Relaxed crystal structures

ZnAsS3 (C2/m), relaxed in r2SCAN+rVV10:
{"group": "C2/m", "cell": {"a": 6.072, "b": 10.532, "c": 6.811, "beta": 107.43}, "sites": [["Zn", "4g", 0, 0.1676, 0], ["As", "4i", 0.4359, 0, 0.8162], ["S", "4i", 0.2379, 0, 0.2513], ["S", "8j", 0.2604, 0.3257, 0.2491]]}

Cd2P2Se6 (C2/m), relaxed in r2SCAN+rVV10:
{"group": "C2/m", "cell": {"a": 6.514, "b": 11.284, "c": 7.176, "beta": 107.16}, "sites": [["Cd", "4g", 0, 0.1677, 0], ["P", "4i", 0.4472, 0, 0.835], ["Se", "4i", 0.26, 0, 0.256], ["Se", "8j", 0.244, 0.3392, 0.2596]]}

MgAsS3 (C2/m), relaxed in r2SCAN+rVV10:
{"group": "C2/m", "cell": {"a": 6.188, "b": 10.72, "c": 6.894, "beta": 107.61}, "sites": [["Mg", "4g", 0, 0.1672, 0], ["As", "4i", 0.4372, 0, 0.8184], ["S", "4i", 0.2453, 0, 0.2529], ["S", "8j", 0.2564, 0.3296, 0.2528]]}

CaAsS3 (C2/m), relaxed in r2SCAN+rVV10:
{"group": "C2/m", "cell": {"a": 6.608, "b": 11.449, "c": 7.005, "beta": 107.86}, "sites": [["Ca", "4g", 0, 0.1672, 0], ["As", "4i", 0.4401, 0, 0.8185], ["S", "4i", 0.268, 0, 0.2602], ["S", "8j", 0.2438, 0.3418, 0.263]]}

CaAsS3 (P21/c), relaxed in r2SCAN+rVV10:
{"group": "P2_1/c", "cell": {"a": 6.678, "b": 7.341, "c": 11.262, "beta": 123.82}, "sites": [["Ca", "4e", 0.2124, 0.1201, 0.2549], ["As", "4e", 0.1482, 0.6154, 0.0716], ["S", "4e", 0.0833, 0.1804, 0.9282], ["S", "4e", 0.2851, 0.7035, 0.9477], ["S", "4e", 0.4072, 0.0153, 0.7702]]}
